Relaxed structures: Fm-3m LaSb(100) on Fm-3m BaS(100)

5 cells of LaSb(100) on 5 of BaS(100), with [03-1] along [01-3]; the film is strained by −2.3% and −2.3% in the plane and +0.6% along its normal. The learned potential PET-MAD placed the film on the substrate, for up to three pairs of terminations. DFT then relaxed up to 6 Å on each side of the interface, with the rest of the substrate held and the rest of the film rigid, and the same atoms of each slab alone.

The interface (30 Ba, 20 La, 30 S and 20 Sb atoms), relaxed in r2SCAN+rVV10:
100
Lattice="4.517 9.034 0 -9.034 4.517 0 0 0 43.2" pbc="T T F"
Ba -2.255 2.259 6.911
S -9.032 4.519 6.917
S -4.515 4.519 6.917
S 0.002 4.519 6.917
Ba -6.772 6.776 6.911
Ba -2.255 6.776 6.911
Ba 2.262 6.776 6.911
S -4.515 9.036 6.917
S 0.002 9.036 6.917
Ba -2.255 11.293 6.911
S -2.257 2.264 10.042
S -6.774 6.781 10.042
S -2.257 6.781 10.042
S 2.26 6.781 10.042
S -2.257 11.298 10.042
Ba -9.03 4.521 10.051
Ba -4.513 4.521 10.051
Ba 0.004 4.521 10.051
Ba -4.513 9.038 10.051
Ba 0.004 9.038 10.051
S 0 0 13.259
Ba -2.259 2.259 13.259
S -4.517 4.517 13.259
S 0 4.517 13.259
Ba -6.775 6.776 13.259
Ba -2.259 6.776 13.259
Ba 2.259 6.776 13.259
S -4.517 9.034 13.259
S 0 9.034 13.259
Ba -2.258 11.293 13.259
Ba 0 0 16.453
S -2.259 2.259 16.453
Ba -4.517 4.517 16.453
Ba 0 4.517 16.453
S -6.775 6.776 16.453
S -2.259 6.776 16.453
S 2.259 6.776 16.453
Ba -4.517 9.034 16.453
Ba 0 9.034 16.453
S -2.258 11.293 16.453
Ba -2.253 2.239 19.65
Ba -2.258 6.774 19.647
S 4.517 9.032 19.608
S -4.488 4.539 19.682
S -0.023 4.545 19.682
Ba -6.794 6.769 19.65
Ba 2.277 6.779 19.651
S -4.494 9.003 19.683
S -0.029 9.009 19.683
Ba -2.263 11.309 19.651
S -2.281 2.171 22.759
Ba -4.483 4.488 22.814
Ba 0.028 4.548 22.814
S 2.344 6.749 22.763
S -6.862 6.797 22.76
Ba -4.543 8.997 22.814
Ba 4.517 9.031 22.813
Ba -0.034 9.059 22.814
S -2.234 11.376 22.763
S -2.259 6.772 23.123
La -2.263 6.761 26.127
Sb -5.403 7.227 26.35
Sb -2.73 3.619 26.35
Sb 0.878 6.293 26.351
Sb -1.796 9.901 26.351
La 0.483 3.126 26.541
La -5.898 4.012 26.54
La 1.371 9.506 26.544
La -5.011 10.394 26.543
Sb -4.521 13.536 26.453
Sb 0.456 3.142 29.721
La -2.71 3.627 29.673
Sb -5.88 4.037 29.72
La 0.865 6.312 29.673
Sb -2.264 6.758 29.674
La -5.395 7.202 29.672
Sb 1.351 9.479 29.722
La -1.82 9.888 29.672
Sb -4.985 10.373 29.721
La -4.523 13.533 29.72
La 0.447 3.144 32.993
Sb -2.717 3.597 32.971
La -5.877 4.047 32.993
Sb 0.897 6.308 32.971
La -2.264 6.757 32.993
Sb -5.427 7.211 32.971
La 1.35 9.467 32.993
Sb -1.813 9.921 32.971
La -4.974 10.371 32.993
Sb -4.523 13.535 32.971
La -2.714 3.602 36.145
La 0.899 6.312 36.145
La -5.425 7.215 36.145
La -1.811 9.925 36.145
La -4.521 13.539 36.145
Sb 0.448 3.15 36.317
Sb -5.876 4.053 36.317
Sb -2.262 6.763 36.317
Sb 1.351 9.474 36.317
Sb -4.973 10.377 36.317

The strained slab of Fm-3m LaSb(100) alone (20 La and 20 Sb atoms), relaxed in r2SCAN+rVV10:
40
Lattice="4.517 9.034 0 -9.034 4.517 0 0 0 23.04" pbc="T T F"
Sb -2.718 3.6 6.567
Sb 0.895 6.31 6.567
Sb -5.429 7.213 6.567
Sb 4.509 9.02 6.567
Sb -1.815 9.924 6.567
La 0.443 3.147 6.677
La -5.88 4.051 6.677
La -2.267 6.761 6.677
La 1.347 9.471 6.677
La -4.977 10.374 6.677
Sb 0.441 3.143 9.889
La -2.721 3.594 9.855
Sb -5.883 4.046 9.889
La 0.893 6.304 9.855
Sb -2.269 6.756 9.889
La -5.431 7.208 9.855
La 4.506 9.015 9.855
Sb 1.344 9.466 9.889
La -1.818 9.918 9.855
Sb -4.979 10.37 9.889
Sb -2.724 3.587 13.142
Sb 0.89 6.297 13.142
Sb -5.434 7.2 13.142
Sb 4.504 9.007 13.142
Sb -1.82 9.911 13.142
La 0.44 3.133 13.164
La -5.884 4.037 13.164
La -2.271 6.747 13.164
La 1.343 9.457 13.164
La -4.981 10.36 13.164
La -2.721 3.591 16.315
La 0.892 6.301 16.315
La -5.432 7.205 16.315
La 4.506 9.012 16.315
La -1.818 9.915 16.315
Sb 0.441 3.139 16.488
Sb -5.883 4.043 16.488
Sb -2.269 6.753 16.488
Sb 1.344 9.463 16.488
Sb -4.98 10.367 16.488
